Relaxed crystal structures

HgIn2Se4 (Fd-3m), relaxed in r2SCAN+rVV10:
{"group": "Fd-3m", "origin": 2, "cell": {"a": 11.412}, "sites": [["Hg", "8a", 0.125, 0.125, 0.125], ["In", "16d", 0.5, 0.5, 0.5], ["Se", "32e", 0.2595, 0.2595, 0.2595]]}

HgCdIn4Se8 (F-43m), relaxed in r2SCAN+rVV10:
{"group": "F-43m", "cell": {"a": 11.397}, "sites": [["Cd", "4a", 0, 0, 0], ["Hg", "4c", 0.25, 0.25, 0.25], ["In", "16e", 0.6254, 0.6254, 0.6254], ["Se", "16e", 0.866, 0.866, 0.866], ["Se", "16e", 0.3846, 0.3846, 0.3846]]}

AgInSe2 (R-3m), relaxed in r2SCAN+rVV10:
{"group": "R-3m", "cell": {"a": 3.944, "c": 19.731}, "sites": [["Ag", "3a", 0, 0, 0], ["In", "3b", 0, 0, 0.5], ["Se", "6c", 0, 0, 0.247]]}

LiAgIn2Se4 (P2/m), relaxed in r2SCAN+rVV10:
{"group": "P2/m", "cell": {"a": 6.798, "b": 3.926, "c": 6.921, "beta": 108.7}, "sites": [["Ag", "1a", 0, 0, 0], ["Li", "1e", 0.5, 0.5, 0], ["In", "1f", 0, 0.5, 0.5], ["In", "1g", 0.5, 0, 0.5], ["Se", "2m", 0.7579, 0, 0.2545], ["Se", "2n", 0.2571, 0.5, 0.2619]]}

NaTlIn2Se4 (R-3m), relaxed in r2SCAN+rVV10:
{"group": "R-3m", "cell": {"a": 3.997, "c": 43.594}, "sites": [["Tl", "3a", 0, 0, 0], ["Na", "3b", 0, 0, 0.5], ["In", "6c", 0, 0, 0.2456], ["Se", "6c", 0, 0, 0.123], ["Se", "6c", 0, 0, 0.3859]]}

LiTlIn2Se4 (R-3m), relaxed in r2SCAN+rVV10:
{"group": "R-3m", "cell": {"a": 3.959, "c": 42.306}, "sites": [["Tl", "3a", 0, 0, 0], ["Li", "3b", 0, 0, 0.5], ["In", "6c", 0, 0, 0.2422], ["Se", "6c", 0, 0, 0.1282], ["Se", "6c", 0, 0, 0.388]]}

KTl2In3Se6 (C2/m), relaxed in r2SCAN+rVV10:
{"group": "C2/m", "cell": {"a": 6.97, "b": 12.081, "c": 7.953, "beta": 106.96}, "sites": [["K", "2b", 0, 0.5, 0], ["Tl", "4g", 0, 0.167, 0], ["In", "2c", 0, 0, 0.5], ["In", "4h", 0, 0.3334, 0.5], ["Se", "4i", 0.2664, 0, 0.3], ["Se", "8j", 0.2667, 0.3333, 0.3001]]}

Li2Tl3AgIn6Se12 (C2/m), relaxed in r2SCAN+rVV10:
{"group": "C2/m", "cell": {"a": 6.869, "b": 11.898, "c": 14.337, "beta": 99.19}, "sites": [["Ag", "2a", 0, 0, 0], ["Li", "4g", 0, 0.3334, 0], ["Tl", "2d", 0, 0.5, 0.5], ["Tl", "4h", 0, 0.1668, 0.5], ["In", "4i", 0.7428, 0, 0.2285], ["In", "8j", 0.7429, 0.3333, 0.2284], ["Se", "4i", 0.3736, 0, 0.1173], ["Se", "8j", 0.372, 0.3329, 0.1173], ["Se", "4i", 0.1122, 0, 0.3364], ["Se", "8j", 0.1125, 0.3333, 0.3376]]}

Li2Tl3AgIn6Se12 (Cm), relaxed in r2SCAN+rVV10:
{"group": "Cm", "cell": {"a": 6.904, "b": 11.959, "c": 14.865, "beta": 98.91}, "sites": [["Se", "2a", 0.6667, 0, 0], ["Se", "4b", 0.6644, 0.3334, -0.0074], ["In", "2a", 0.3585, 0, 0.0923], ["In", "4b", 0.3671, 0.3305, 0.0923], ["Se", "2a", 0.0675, 0, 0.2024], ["Se", "4b", 0.0676, 0.3332, 0.2024], ["Tl", "2a", 0.7831, 0, 0.3492], ["Tl", "4b", 0.7829, 0.3334, 0.3484], ["Se", "2a", 0.5065, 0, 0.5188], ["Se", "4b", 0.5057, 0.3334, 0.5176], ["In", "2a", 0.2057, 0, 0.6176], ["In", "4b", 0.206, 0.3333, 0.6176], ["Se", "2a", 0.9117, 0, 0.7305], ["Se", "4b", 0.9096, 0.3326, 0.7303], ["Ag", "2a", 0.6097, 0, 0.8292], ["Li", "4b", 0.6072, 0.3334, 0.8213]]}

Li2Tl3AgIn6Se12 (I-4), relaxed in r2SCAN+rVV10:
{"group": "I-4", "cell": {"a": 7.091, "c": 26.886}, "sites": [["Tl", "2a", 0, 0, 0], ["Tl", "4e", 0, 0, 0.333], ["In", "2b", 0, 0, 0.5], ["In", "4e", 0, 0, 0.1657], ["Ag", "2d", 0, 0.5, 0.75], ["Li", "4f", 0, 0.5, 0.0829], ["In", "2c", 0, 0.5, 0.25], ["In", "4f", 0, 0.5, 0.5839], ["Se", "8g", 0.2802, 0.2903, 0.2821], ["Se", "8g", 0.2798, 0.2884, 0.6143], ["Se", "8g", 0.2797, 0.2901, 0.9478]]}
